Relaxed point defects in SnGe2O6 (P42/mnm)

Each is one defect in a periodic cell, named by the atoms that it adds and removes. Nearby atoms may have rearranged, and its site needn't be the most stable one. Unless it was free, the lattice is the bulk crystal's, which may come from another functional.

One O vacancy (Ge20O59Sn10, charge +2), loosely relaxed in r2SCAN+rVV10:
89
Lattice="0 4.5195 8.9246 9.0389 -4.5195 0 4.5195 9.0389 0" pbc="T T T"
O 7.612 -1.467 0.01
O 3.086 -1.405 0.021
Sn 0.018 0.024 0.016
O 5.93 1.457 0.005
O 7.599 3.085 0.004
O 12.138 3.066 0.024
Sn 9.046 4.508 0.006
O 10.486 5.937 0.019
O 5.955 6.014 0.041
Ge 2.4 2.4 1.319
Ge 6.76 -2.249 1.495
Ge 11.25 2.194 1.453
Ge 6.783 2.253 1.487
Ge 6.825 6.802 1.515
O 9.927 -1.051 1.591
O 5.411 -0.887 1.57
O 3.504 0.915 1.599
O 8.134 0.877 1.56
O 5.407 3.605 1.579
O 9.943 3.572 1.574
O 3.589 5.38 1.568
O 8.126 5.419 1.58
O 12.738 5.465 1.648
O 5.484 8.246 1.652
O 7.647 -1.334 2.888
O 10.37 1.268 2.857
O 5.853 1.354 2.881
O 3.114 3.122 2.864
O 7.685 3.15 2.88
O 10.399 5.844 2.875
O 5.859 5.919 2.889
O 3.1 7.578 2.88
O 7.731 7.687 2.894
Ge 4.528 0.012 2.976
Ge 9.008 -0.034 2.967
Ge 9.033 4.497 2.967
Ge 4.56 4.556 2.966
Ge 4.33 8.85 2.99
O 3.635 0.823 4.441
O 0.803 3.615 4.438
O 12.785 5.385 4.41
O 5.396 8.281 4.413
O 8.232 0.803 4.47
Sn 6.788 2.247 4.464
Sn 11.223 2.178 4.455
O 5.329 3.679 4.451
O 9.856 3.669 4.451
O 3.668 5.303 4.451
O 8.215 5.333 4.452
Sn 6.817 6.798 4.466
Sn 11.269 6.777 4.458
O 9.851 8.239 4.47
Sn 2.369 2.37 4.558
Ge 9.034 4.511 5.943
Ge 4.538 9.058 5.933
Ge 9.01 -0.037 5.972
O 10.381 1.294 6.042
O 5.849 1.354 6.037
O 7.689 3.155 6.038
Ge 4.57 4.553 5.959
O 5.876 5.899 6.019
O 10.395 5.851 6.031
O 3.177 7.688 5.958
O 7.705 7.696 6.045
O 12.198 7.678 6.026
Ge 9.036 9.04 5.971
O 5.898 10.421 6.027
O 3.213 3.219 6.118
O 9.954 3.59 7.326
O 8.121 5.417 7.346
O 3.637 5.468 7.336
O 5.458 8.157 7.322
O 3.637 9.966 7.322
O 8.119 0.896 7.363
Ge 6.772 2.252 7.438
O 0.905 3.6 7.369
O 5.457 3.632 7.36
Ge 2.278 6.788 7.367
Ge 6.79 6.783 7.438
Ge 11.307 6.774 7.428
O 9.957 8.12 7.357
O 8.125 9.958 7.367
Ge 6.788 11.312 7.472
O 3.145 7.674 8.808
Sn 4.511 4.539 8.92
Sn 9.029 4.48 8.908
O 10.48 5.899 8.898
O 1.482 5.981 8.898
Sn 4.581 9.088 8.9

One O vacancy (Ge20O59Sn10, charge +1, atomic moments summing to 0.7 μB), loosely relaxed in r2SCAN+rVV10:
89
Lattice="0 4.5195 8.9246 9.0389 -4.5195 0 4.5195 9.0389 0" pbc="T T T"
O 7.609 -1.455 0.005
Sn 0.021 0.018 0.012
O 5.939 1.446 0.002
O 12.134 3.085 0.018
O 10.492 5.932 0.016
O 5.954 6.003 0.012
Ge 2.351 2.349 1.427
Ge 6.771 -2.251 1.495
Ge 11.265 2.217 1.463
Ge 6.783 2.261 1.485
Ge 6.818 6.792 1.495
O 9.926 -0.981 1.594
O 5.423 -0.903 1.568
O 3.557 0.899 1.597
O 8.128 0.895 1.564
O 5.445 3.625 1.57
O 9.947 3.586 1.57
O 3.608 5.426 1.563
O 8.13 5.418 1.574
O 12.735 5.47 1.637
O 5.484 8.226 1.636
O 7.657 -1.334 2.891
O 10.374 1.306 2.868
O 5.863 1.354 2.88
O 3.193 3.193 2.874
O 7.696 3.156 2.883
O 10.402 5.844 2.878
O 5.863 5.911 2.879
O 3.113 7.62 2.888
O 7.726 7.672 2.891
Ge 4.535 -0.004 2.977
Ge 9.008 -0.009 2.974
Ge 9.039 4.501 2.968
Ge 4.551 4.551 2.967
Ge 4.376 8.888 2.991
O 3.675 0.808 4.447
Sn 2.243 2.244 4.419
O 0.801 3.672 4.448
O 12.771 5.37 4.431
O 5.384 8.256 4.431
O 8.217 0.827 4.47
Sn 11.244 2.197 4.469
Sn 6.779 2.259 4.463
O 5.362 3.71 4.453
O 9.866 3.679 4.457
O 3.699 5.349 4.455
O 8.219 5.332 4.457
Sn 6.802 6.778 4.466
Sn 11.283 6.773 4.462
O 9.868 8.22 4.468
Ge 4.522 4.513 5.944
Ge 9.021 -0.019 5.964
O 5.86 1.349 6.036
O 3.162 3.165 6
O 7.693 3.159 6.042
Ge 9.038 4.509 5.95
O 5.865 5.876 6.029
O 10.392 5.855 6.034
O 3.175 7.689 5.995
O 7.698 7.688 6.04
O 12.208 7.678 6.032
Ge 4.529 9.045 5.952
Ge 9.037 9.038 5.958
O 5.87 10.393 6.035
O 10.378 1.323 6.052
O 5.426 3.604 7.349
O 9.958 3.599 7.342
O 3.61 5.433 7.335
O 8.123 5.417 7.348
O 5.441 8.135 7.338
O 9.957 8.123 7.35
O 3.615 9.952 7.34
O 8.123 0.899 7.361
Ge 6.774 2.251 7.436
O 0.91 3.609 7.358
Ge 2.275 6.786 7.408
Ge 6.782 6.773 7.431
Ge 11.306 6.779 7.43
O 8.129 9.955 7.353
Ge 6.79 11.313 7.422
O 3.089 3.103 8.922
Sn 4.516 4.532 8.919
Sn 9.034 4.497 8.917
O 10.475 5.927 8.906
O 1.465 5.976 8.921
O 3.125 7.637 8.88
O 7.607 7.597 8.919
Sn 9.042 9.03 8.922
Sn 4.561 9.071 8.912

One Ge vacancy (Ge19O60Sn10, charge -4), loosely relaxed in r2SCAN+rVV10:
89
Lattice="0 4.5195 8.9246 9.0389 -4.5195 0 4.5195 9.0389 0" pbc="T T T"
Sn 9.032 0.007 0.008
O 10.452 1.447 0.012
O 12.11 3.086 0.007
Sn 4.52 9.042 0.212
Ge 6.783 -2.26 1.475
Ge 2.271 2.259 1.5
Ge 6.78 2.259 1.485
Ge 11.292 2.268 1.514
O 3.61 5.394 1.548
O 12.538 5.545 1.507
Ge 6.775 6.777 1.455
O 5.544 8.016 1.5
O 5.453 -0.898 1.566
O 9.947 -0.875 1.566
O 3.669 0.905 1.551
O 8.116 0.929 1.576
O 5.442 3.587 1.555
O 9.891 3.618 1.562
O 8.109 5.421 1.566
O 1.408 1.39 2.792
O 3.113 7.644 2.813
O 7.654 -1.28 2.896
O 5.875 1.346 2.891
O 10.341 1.319 2.918
O 3.215 3.199 2.904
O 7.686 3.178 2.89
O 5.905 5.8 2.878
O 10.323 5.924 2.9
O 7.758 7.64 2.884
Ge 4.526 -0.03 2.97
Ge 9.035 -0.01 3.004
Ge 4.523 4.527 2.963
Ge 9.035 4.556 2.976
Sn 2.181 2.175 4.404
Sn 6.714 6.826 4.44
Sn 2.321 6.859 4.419
O 3.718 0.809 4.46
O 8.207 0.831 4.502
Sn 6.789 2.259 4.46
O 0.8 3.679 4.503
O 5.359 3.684 4.459
O 9.844 3.718 4.473
O 3.716 5.361 4.464
O 8.169 5.355 4.468
Sn 11.363 6.741 4.465
O 9.911 8.206 4.465
O 12.689 5.358 4.581
O 5.381 8.203 4.577
Ge 4.505 4.503 5.932
Ge 4.513 9.036 5.88
Ge 9.059 9.009 5.941
Ge 9.052 0.012 6.023
O 5.89 1.337 6.032
O 10.395 1.366 6.004
O 3.153 3.159 5.976
O 7.696 3.174 6.035
Ge 9.026 4.556 5.951
O 5.888 5.821 6.048
O 7.743 7.644 6.042
O 10.341 5.915 6.067
O 3.151 7.672 6.078
O 12.189 7.74 6.078
O 5.867 10.407 6.063
O 5.422 3.595 7.308
O 3.6 5.402 7.344
O 8.135 9.933 7.301
O 8.155 0.933 7.414
Ge 6.797 2.247 7.433
O 0.921 3.639 7.411
O 9.935 3.621 7.352
O 8.118 5.433 7.36
Ge 2.238 6.761 7.429
Ge 6.768 6.783 7.414
O 5.428 8.105 7.356
O 9.96 8.142 7.369
O 3.597 9.95 7.373
Ge 6.778 11.321 7.403
Ge 11.317 6.788 7.452
O 3.182 3.011 8.868
O 7.532 3.182 8.884
Sn 4.541 4.495 8.906
O 5.961 5.943 8.912
O 1.441 5.966 8.914
O 3.095 7.597 8.918
O 7.605 7.601 8.911
Sn 4.532 9.035 8.903
Sn 9.017 9.064 8.912
O 6.033 10.387 8.868
O 10.389 10.542 8.883

One Ge vacancy (Ge19O60Sn10, charge -3, atomic moments summing to 0.8 μB), loosely relaxed in r2SCAN+rVV10:
89
Lattice="0 4.5195 8.9246 9.0389 -4.5195 0 4.5195 9.0389 0" pbc="T T T"
Sn 9.031 0.005 0.007
O 10.454 1.444 0.005
O 12.115 3.086 0.009
Sn 4.522 9.042 0.188
Ge 6.774 -2.252 1.48
Ge 2.281 2.271 1.488
Ge 6.78 2.259 1.487
Ge 11.284 2.257 1.501
O 12.548 5.526 1.539
Ge 6.785 6.773 1.462
O 5.531 8.03 1.53
O 5.447 -0.897 1.565
O 9.952 -0.878 1.572
O 3.654 0.907 1.559
O 8.12 0.927 1.577
O 5.437 3.59 1.558
O 9.908 3.617 1.571
O 3.607 5.401 1.558
O 8.115 5.418 1.564
O 1.384 1.377 2.775
O 3.137 7.662 2.802
O 7.659 -1.29 2.891
O 5.873 1.347 2.89
O 10.352 1.33 2.914
O 3.205 3.191 2.902
O 7.688 3.176 2.89
O 5.9 5.809 2.875
O 10.33 5.918 2.895
O 7.749 7.644 2.882
Ge 4.528 -0.027 2.971
Ge 9.033 -0.003 3
Ge 4.526 4.52 2.965
Ge 9.031 4.552 2.977
Sn 2.184 2.179 4.406
Sn 6.718 6.819 4.445
Sn 2.316 6.851 4.424
O 3.707 0.809 4.456
O 8.21 0.83 4.497
Sn 6.787 2.258 4.461
O 0.803 3.678 4.491
O 5.355 3.686 4.46
O 9.854 3.719 4.467
O 3.714 5.364 4.457
O 8.172 5.352 4.467
Sn 11.356 6.743 4.464
O 9.906 8.208 4.465
O 12.7 5.358 4.568
O 5.381 8.212 4.564
Ge 4.505 4.503 5.935
Ge 4.515 9.037 5.889
Ge 9.055 9.013 5.942
Ge 9.051 0.01 6.015
O 5.886 1.338 6.032
O 10.393 1.363 6.005
O 3.151 3.161 5.978
O 7.698 3.17 6.036
Ge 9.026 4.552 5.952
O 5.881 5.826 6.049
O 7.736 7.65 6.041
O 10.346 5.909 6.063
O 3.156 7.673 6.07
O 12.195 7.733 6.071
O 5.866 10.408 6.06
O 5.421 3.594 7.316
O 3.596 5.405 7.344
O 8.134 9.937 7.308
O 8.153 0.927 7.413
Ge 6.795 2.247 7.433
O 0.921 3.638 7.408
O 9.938 3.619 7.351
O 8.117 5.43 7.36
Ge 2.238 6.763 7.424
Ge 6.769 6.782 7.417
Ge 11.317 6.787 7.445
O 5.431 8.113 7.356
O 9.96 8.14 7.366
O 3.599 9.95 7.371
Ge 6.78 11.322 7.407
O 3.167 3.026 8.88
O 7.547 3.161 8.895
Sn 4.538 4.502 8.908
O 5.958 5.947 8.916
O 1.437 5.968 8.917
O 3.096 7.601 8.912
O 7.607 7.599 8.916
Sn 4.533 9.039 8.906
Sn 9.021 9.056 8.912
O 6.016 10.409 8.88
O 10.408 10.524 8.895

One Sn vacancy (Ge20O60Sn9, charge -4), loosely relaxed in r2SCAN+rVV10:
89
Lattice="0 4.5195 8.9246 9.0389 -4.5195 0 4.5195 9.0389 0" pbc="T T T"
O 7.559 -1.372 0.006
Sn 9.043 -0.026 0.018
O 10.442 1.408 0.001
O 12.126 3.084 0
O 10.417 6.016 0.004
Ge 2.215 2.199 1.43
Ge 11.338 2.316 1.436
Ge 6.843 -2.309 1.495
Ge 6.782 2.26 1.488
Ge 6.711 6.836 1.471
O 5.465 -0.908 1.588
O 9.942 -0.901 1.61
O 3.643 0.892 1.567
O 8.127 0.927 1.588
O 5.434 3.593 1.554
O 9.917 3.633 1.575
O 3.616 5.415 1.58
O 8.096 5.438 1.584
O 12.612 5.469 1.567
O 5.454 8.088 1.562
Ge 4.511 9.035 2.756
O 7.672 -1.293 2.924
O 1.363 1.338 2.869
O 5.874 1.356 2.896
O 10.391 1.371 2.875
O 3.176 3.145 2.86
O 7.685 3.182 2.893
O 5.884 5.811 2.897
O 10.342 5.907 2.919
O 3.149 7.684 2.879
O 7.733 7.664 2.898
Ge 4.534 -0.017 2.968
Ge 9.049 0.017 3.023
Ge 4.515 4.494 2.957
Ge 9.028 4.55 2.97
O 3.681 0.818 4.441
Sn 2.233 2.266 4.438
O 5.354 3.677 4.447
O 12.728 5.329 4.423
Sn 6.752 6.794 4.442
O 5.314 8.193 4.416
O 8.244 0.848 4.503
Sn 6.806 2.247 4.476
O 0.83 3.711 4.494
O 9.863 3.712 4.462
O 3.695 5.328 4.456
O 8.204 5.364 4.471
Sn 2.259 6.78 4.459
Sn 11.325 6.774 4.48
O 9.877 8.223 4.476
Ge 4.53 4.49 5.948
Ge 4.509 9.023 5.895
Ge 9.024 9.058 5.95
O 5.825 1.376 6.019
O 10.408 1.356 6.038
O 3.215 3.134 5.999
O 7.674 3.231 6.02
Ge 9.044 4.547 5.961
O 5.874 5.858 6.024
O 3.166 7.669 6.043
O 7.685 7.685 6.021
O 12.193 7.703 6.049
O 5.885 10.333 5.993
O 10.382 5.896 6.057
Ge 9.046 0.007 6.162
O 5.462 3.602 7.333
O 9.941 3.625 7.338
O 3.641 5.408 7.342
O 5.431 8.112 7.33
O 3.616 9.941 7.307
O 8.093 9.95 7.329
O 8.103 0.953 7.356
Ge 6.846 2.205 7.446
O 0.944 3.571 7.35
O 8.124 5.448 7.364
Ge 6.776 6.781 7.428
O 9.914 8.148 7.351
Ge 6.713 11.35 7.422
Ge 2.22 6.724 7.48
Ge 11.342 6.842 7.488
O 3.14 3.025 8.913
Sn 4.535 4.472 8.919
O 5.956 5.945 8.921
O 1.433 5.956 8.917
O 3.116 7.633 8.916
O 7.601 7.615 8.921
Sn 4.514 9.068 8.899
Sn 9.022 9.089 8.922
O 5.998 10.413 8.911

One Sn vacancy (Ge20O60Sn9, charge -3, atomic moments summing to 0.8 μB), loosely relaxed in r2SCAN+rVV10:
89
Lattice="0 4.5195 8.9246 9.0389 -4.5195 0 4.5195 9.0389 0" pbc="T T T"
O 7.567 -1.38 0.005
Sn 9.042 -0.015 0.015
O 10.45 1.419 0.001
O 12.142 3.099 0.002
O 10.425 6.009 0.003
Ge 2.217 2.206 1.434
Ge 11.335 2.31 1.442
Ge 6.831 -2.299 1.494
Ge 6.782 2.26 1.489
Ge 6.724 6.822 1.471
O 5.459 -0.908 1.587
O 9.946 -0.901 1.601
O 3.635 0.896 1.564
O 8.128 0.924 1.588
O 5.433 3.595 1.557
O 9.925 3.63 1.572
O 3.612 5.415 1.574
O 8.101 5.437 1.584
O 12.622 5.466 1.559
O 5.455 8.102 1.552
Ge 4.511 9.036 2.786
O 7.682 -1.308 2.916
O 1.355 1.336 2.866
O 5.871 1.356 2.894
O 10.393 1.371 2.876
O 3.172 3.146 2.861
O 7.687 3.18 2.892
O 5.874 5.826 2.892
O 10.354 5.898 2.912
O 3.16 7.687 2.875
O 7.718 7.674 2.892
Ge 4.531 -0.012 2.967
Ge 9.051 0.016 3.017
Ge 4.511 4.495 2.957
Ge 9.03 4.544 2.97
O 3.683 0.82 4.445
Sn 2.237 2.265 4.44
O 5.352 3.68 4.448
O 12.728 5.332 4.426
Sn 6.755 6.791 4.444
O 5.319 8.2 4.418
O 8.238 0.841 4.499
Sn 6.803 2.249 4.473
Sn 11.298 2.26 4.459
O 0.83 3.708 4.492
O 9.866 3.711 4.463
O 3.692 5.329 4.455
O 8.206 5.36 4.469
Sn 11.321 6.776 4.478
O 9.875 8.221 4.472
Ge 4.527 4.496 5.948
Ge 4.507 9.024 5.901
Ge 9.027 9.052 5.95
O 5.839 1.366 6.025
O 10.398 1.354 6.043
O 3.204 3.143 6.006
O 7.684 3.215 6.026
Ge 9.047 4.545 5.961
O 5.871 5.861 6.025
O 3.165 7.669 6.042
O 7.687 7.684 6.023
O 5.876 10.349 6.002
Ge 9.047 0.005 6.132
O 10.386 5.895 6.057
O 12.202 7.705 6.052
O 5.457 3.604 7.333
O 9.946 3.625 7.343
O 3.633 5.411 7.345
O 5.43 8.116 7.329
O 3.612 9.941 7.316
O 8.098 9.949 7.33
O 8.102 0.939 7.365
Ge 6.834 2.219 7.446
O 0.934 3.575 7.36
O 8.125 5.445 7.36
Ge 6.776 6.781 7.429
O 9.923 8.145 7.354
Ge 6.727 11.34 7.424
Ge 2.223 6.73 7.476
Ge 11.34 6.835 7.484
O 3.133 3.032 8.914
Sn 4.536 4.478 8.92
O 1.416 5.941 8.916
O 5.956 5.947 8.921
O 3.108 7.622 8.916
O 7.602 7.614 8.921
Sn 4.516 9.056 8.902
Sn 9.022 9.082 8.923
O 5.99 10.421 8.912

One interstitial O atom (Ge20O61Sn10, charge -2), loosely relaxed in r2SCAN+rVV10:
91
Lattice="0 4.5195 8.9246 9.0389 -4.5195 0 4.5195 9.0389 0" pbc="T T T"
O 7.468 -1.35 0.015
Sn 0.156 0.154 0.014
O 5.923 1.396 0.01
O 10.491 1.413 0.011
O 3.062 3.025 0.012
O 7.587 3.068 0.018
O 12.174 3.111 0.002
Sn 4.514 4.453 0.019
Sn 9.011 4.512 0.013
O 5.93 5.904 0.004
O 10.45 5.932 0.02
O 7.705 7.401 0.005
Sn 4.3 0.072 0.066
O 2.182 0.612 0.415
Ge 6.737 -2.242 1.487
O 8.199 0.87 1.519
Ge 2.287 2.125 1.497
Ge 6.807 2.172 1.498
Ge 11.331 2.266 1.466
Ge 6.745 6.751 1.499
O 5.373 -0.927 1.582
O 5.443 3.562 1.609
O 9.962 3.608 1.566
O 3.624 5.407 1.587
O 8.118 5.402 1.609
O 12.654 5.444 1.594
O 5.291 7.972 1.611
O 10.015 -0.926 1.675
O 3.937 1.148 1.782
O 7.678 -1.331 2.881
O 1.371 1.273 2.925
O 10.394 1.368 2.891
O 7.728 3.144 2.89
O 3.141 3.194 2.928
O 5.885 5.82 2.918
O 10.392 5.867 2.897
O 3.133 7.694 2.908
O 7.652 7.734 2.873
Ge 4.593 0 3.018
Ge 9.06 0.014 2.967
O 6.047 1.263 2.965
Ge 4.515 4.483 2.993
Ge 9.056 4.499 2.968
Ge 4.5 8.998 2.972
O 8.203 5.35 4.445
O 3.704 0.805 4.502
O 8.238 0.822 4.479
Sn 2.264 2.25 4.473
Sn 6.837 2.288 4.503
O 0.818 3.678 4.481
O 5.351 3.668 4.486
O 9.871 3.717 4.464
O 3.696 5.328 4.475
O 12.732 5.321 4.468
Sn 2.252 6.767 4.471
Sn 6.781 6.792 4.465
Sn 11.34 6.785 4.456
O 5.332 8.189 4.477
O 9.882 8.201 4.49
Ge 9.049 4.614 5.941
Ge 9.018 -0.018 5.976
O 5.841 1.382 6.043
O 10.337 1.366 6.032
Ge 4.524 4.508 5.981
O 5.902 5.835 6.035
O 10.346 6.011 6.006
O 3.21 7.645 6.017
O 12.252 7.648 6.04
Ge 4.511 9.008 5.969
Ge 9.047 9.021 5.977
O 5.852 10.37 6.042
O 3.162 3.147 6.056
O 7.727 3.178 6.094
O 7.709 7.648 6.055
O 10.173 3.897 7.173
O 8.015 0.814 7.339
O 3.597 5.472 7.287
O 8.099 9.896 7.343
O 0.929 3.611 7.363
O 5.369 3.628 7.402
O 8.155 5.408 7.399
Ge 2.171 6.811 7.432
O 5.44 8.096 7.357
O 9.969 8.151 7.375
O 3.603 9.912 7.362
Ge 6.765 11.262 7.445
Ge 6.732 2.268 7.464
Ge 6.789 6.711 7.464
Ge 11.32 6.792 7.463
O 9.771 2.15 8.613
Sn 9.158 4.302 8.897

One interstitial O atom (Ge20O61Sn10, charge -1, atomic moments summing to 0.9 μB), loosely relaxed in r2SCAN+rVV10:
91
Lattice="0 4.5195 8.9246 9.0389 -4.5195 0 4.5195 9.0389 0" pbc="T T T"
O 3.131 -1.526 0.03
Sn 4.42 0.044 0.047
Sn 0.058 0.058 0.009
O 5.947 1.414 0.014
O 10.484 1.429 0.009
O 3.049 3.023 0.016
O 7.596 3.08 0.02
O 12.156 3.088 0.001
Sn 4.506 4.467 0.02
Sn 9.031 4.513 0.014
O 5.945 5.913 0.013
O 10.467 5.942 0.018
O 2.017 0.727 0.476
Ge 6.771 -2.255 1.488
O 8.179 0.879 1.542
Ge 6.804 2.208 1.506
Ge 11.322 2.26 1.477
Ge 6.754 6.753 1.513
O 9.986 -0.955 1.619
O 5.423 -0.93 1.582
Ge 2.306 2.19 1.558
O 5.428 3.566 1.604
O 9.962 3.605 1.572
O 3.619 5.407 1.592
O 8.13 5.42 1.597
O 12.672 5.439 1.594
O 5.301 7.967 1.625
O 3.87 1.049 1.731
O 7.695 -1.346 2.883
O 5.999 1.291 2.946
O 10.395 1.342 2.878
O 3.158 3.184 2.939
O 7.72 3.16 2.89
O 5.897 5.817 2.923
O 10.401 5.865 2.892
O 3.136 7.696 2.901
O 7.67 7.72 2.885
Ge 4.594 -0.019 3.018
Ge 9.057 -0.008 2.97
O 1.374 1.295 2.958
Ge 4.529 4.498 2.998
Ge 9.057 4.512 2.968
Ge 4.521 9.006 2.984
O 8.208 5.356 4.45
O 3.711 0.808 4.494
O 8.228 0.812 4.466
Sn 2.271 2.244 4.502
Sn 11.288 2.247 4.452
Sn 6.826 2.279 4.491
O 0.829 3.676 4.474
O 5.352 3.676 4.489
O 9.868 3.712 4.461
O 3.701 5.335 4.477
O 12.736 5.319 4.473
Sn 6.785 6.792 4.473
Sn 11.337 6.774 4.457
O 5.337 8.189 4.486
O 9.89 8.199 4.494
Ge 9.039 4.593 5.937
Ge 9.027 -0.013 5.962
O 5.834 1.388 6.037
O 10.356 1.357 6
Ge 4.526 4.513 5.979
O 5.887 5.852 6.045
O 10.36 5.967 6.013
O 12.26 7.635 6.037
O 3.197 7.658 6.015
Ge 4.517 9.02 5.972
Ge 9.048 9.036 5.976
O 3.173 3.156 6.068
O 7.724 3.171 6.078
O 7.7 7.677 6.058
O 5.859 10.374 6.067
O 10.093 3.839 7.225
O 7.99 0.79 7.317
O 3.587 5.447 7.331
Ge 6.753 2.253 7.449
O 0.935 3.622 7.363
O 5.403 3.626 7.394
O 8.137 5.429 7.378
Ge 2.217 6.81 7.393
Ge 11.312 6.786 7.445
O 5.427 8.1 7.365
O 9.969 8.147 7.366
O 3.593 9.909 7.366
O 8.118 9.928 7.363
Ge 6.787 6.746 7.459
Ge 6.773 11.28 7.463
O 9.815 1.987 8.494
O 7.554 3.117 8.923
Sn 9.114 4.416 8.907

One interstitial Ge atom (Ge21O60Sn10, charge +4), loosely relaxed in r2SCAN+rVV10:
91
Lattice="0 4.5195 8.9246 9.0389 -4.5195 0 4.5195 9.0389 0" pbc="T T T"
O 1.297 1.414 0.01
O 3.207 3.046 0.04
O 7.741 -1.55 0.05
O 5.749 1.541 0.093
Ge 9.623 -2.437 1.52
Ge 6.688 -2.282 1.466
Ge 6.873 2.262 1.475
Ge 11.219 2.251 1.494
Ge 4.022 2.362 1.519
O 5.351 3.642 1.531
O 12.735 5.402 1.523
Ge 6.807 6.746 1.482
O 5.518 -0.879 1.598
O 9.981 -0.734 1.568
O 3.537 0.682 1.575
O 8.009 0.838 1.585
O 9.936 3.625 1.56
O 3.542 5.438 1.602
O 8.089 5.366 1.562
O 5.452 8.091 1.585
O 7.871 -1.516 2.804
O 5.637 1.502 2.786
O 1.241 1.271 2.949
O 10.304 1.409 2.904
O 7.671 3.135 2.88
O 3.285 3.19 2.925
O 5.858 5.89 2.877
O 10.387 5.857 2.86
O 3.125 7.641 2.881
O 7.73 7.586 2.895
Ge 4.514 -0.147 3.016
Ge 8.998 0.097 3.008
Ge 9.024 4.502 2.967
Ge 4.507 8.817 3.046
Ge 4.487 4.7 3.058
O 3.663 0.763 4.423
O 8.087 0.786 4.441
Sn 2.261 2.255 4.437
O 0.848 3.737 4.417
O 9.949 8.217 4.448
Sn 6.698 2.293 4.463
Sn 11.241 2.275 4.515
O 9.872 3.722 4.452
O 5.384 3.819 4.472
O 12.677 5.207 4.451
O 8.168 5.269 4.452
O 3.617 5.367 4.515
Sn 6.8 6.717 4.496
Sn 11.333 6.71 4.45
O 5.354 8.123 4.498
Ge 9.011 -0.011 5.918
Ge 9.024 4.488 5.946
Ge 4.512 9 5.948
Ge 9.031 9.022 5.936
O 5.827 1.358 6.022
O 3.234 3.114 6.006
O 7.751 3.079 6.03
Ge 4.496 4.532 5.979
O 10.302 5.89 6.016
O 12.22 7.65 6
O 7.698 7.667 6.037
O 5.85 10.371 5.985
O 10.318 1.365 6.073
O 5.771 5.93 6.074
O 3.174 7.638 6.095
O 0.972 3.563 7.25
O 5.536 3.615 7.32
O 7.988 5.395 7.312
O 9.96 8.157 7.335
O 8.097 9.897 7.334
O 3.521 9.964 7.265
O 8.09 0.788 7.361
Ge 6.839 2.187 7.408
O 9.969 3.64 7.397
O 3.543 5.35 7.414
Ge 6.695 6.833 7.423
Ge 11.227 6.79 7.387
O 5.431 8.218 7.387
Ge 6.808 11.246 7.378
Ge 2.245 6.759 7.479
Sn 4.561 13.32 8.832
O 3.116 3.002 8.908
Sn 4.568 4.357 8.878
Sn 8.955 4.627 8.862
O 10.41 5.984 8.913
O 7.623 7.536 8.903
O 12.101 7.52 8.92
Sn 9.027 9.031 8.902
Sn 4.426 9.241 8.854
O 5.923 10.528 8.91
O 10.439 10.504 8.903

One interstitial Ge atom (Ge21O60Sn10, charge +2), loosely relaxed in r2SCAN+rVV10:
91
Lattice="0 4.5195 8.9246 9.0389 -4.5195 0 4.5195 9.0389 0" pbc="T T T"
O 7.79 -1.582 0.168
O 1.267 1.541 0.182
Ge 6.412 -2.325 1.483
Ge 9.045 -2.279 1.497
O 10.028 -0.773 1.546
Ge 11.305 2.242 1.483
Ge 2.639 2.288 1.48
Ge 6.715 2.261 1.488
Ge 6.864 6.741 1.494
O 5.454 -0.833 1.569
O 3.597 0.794 1.568
O 8.035 0.874 1.599
O 5.437 3.637 1.558
O 10.022 3.639 1.571
O 12.591 5.249 1.557
O 3.552 5.364 1.577
O 8.142 5.365 1.556
O 5.547 8.129 1.606
O 7.838 -1.506 2.767
O 1.218 1.473 2.776
O 5.791 1.382 2.89
O 10.355 1.419 2.889
O 3.274 3.144 2.937
O 7.707 3.1 2.869
O 5.866 5.9 2.876
O 10.304 5.855 2.943
O 3.225 7.587 2.888
O 7.779 7.615 2.898
Ge 4.524 -0.02 3.011
Ge 9.029 0.177 3.025
Ge 9.007 4.434 2.975
Ge 4.565 4.566 2.982
Ge 4.551 8.832 3.03
O 3.629 0.769 4.447
O 9.906 3.682 4.448
O 0.851 3.754 4.427
O 12.746 5.278 4.428
O 9.95 8.227 4.444
O 8.12 0.788 4.485
Sn 2.248 2.279 4.476
Sn 6.734 2.271 4.461
O 5.413 3.77 4.464
O 8.162 5.231 4.459
O 3.656 5.3 4.462
Sn 6.827 6.726 4.473
Sn 11.332 6.729 4.474
Sn 2.276 6.76 4.484
O 5.443 8.213 4.492
Ge 9.038 0 5.949
Ge 4.529 4.518 5.949
Ge 9.049 4.466 5.929
Ge 9.046 9.007 5.938
O 5.839 1.339 6.028
O 10.322 1.4 6.046
O 3.273 3.101 6.025
O 7.766 3.066 6.037
O 5.782 5.93 6.036
O 10.36 5.852 6.027
O 7.742 7.639 6.03
O 12.273 7.637 6.022
O 3.203 7.682 6.032
Ge 4.542 9.037 5.96
O 5.849 10.409 6.025
O 1.048 3.616 7.269
O 8.015 5.383 7.261
O 10.006 8.125 7.327
O 3.58 9.92 7.338
O 8.105 9.863 7.346
O 8.139 0.82 7.413
Ge 6.817 2.18 7.395
O 5.543 3.628 7.352
O 9.945 3.648 7.405
O 3.507 5.383 7.355
Ge 2.238 6.827 7.401
Ge 6.733 6.797 7.41
Ge 11.301 6.755 7.404
O 5.484 8.189 7.357
Ge 6.859 11.251 7.415
O 3.166 3.027 8.917
Sn 4.53 4.504 8.862
Sn 8.943 4.718 8.86
O 5.9 5.976 8.914
O 10.438 6.007 8.918
O 7.645 7.497 8.918
O 12.171 7.508 8.916
O 3.186 7.561 8.861
Sn 9.032 8.945 8.9
Sn 4.548 9.1 8.911
O 5.934 10.549 8.924
O 10.396 10.478 8.864
Sn 4.628 13.314 8.868
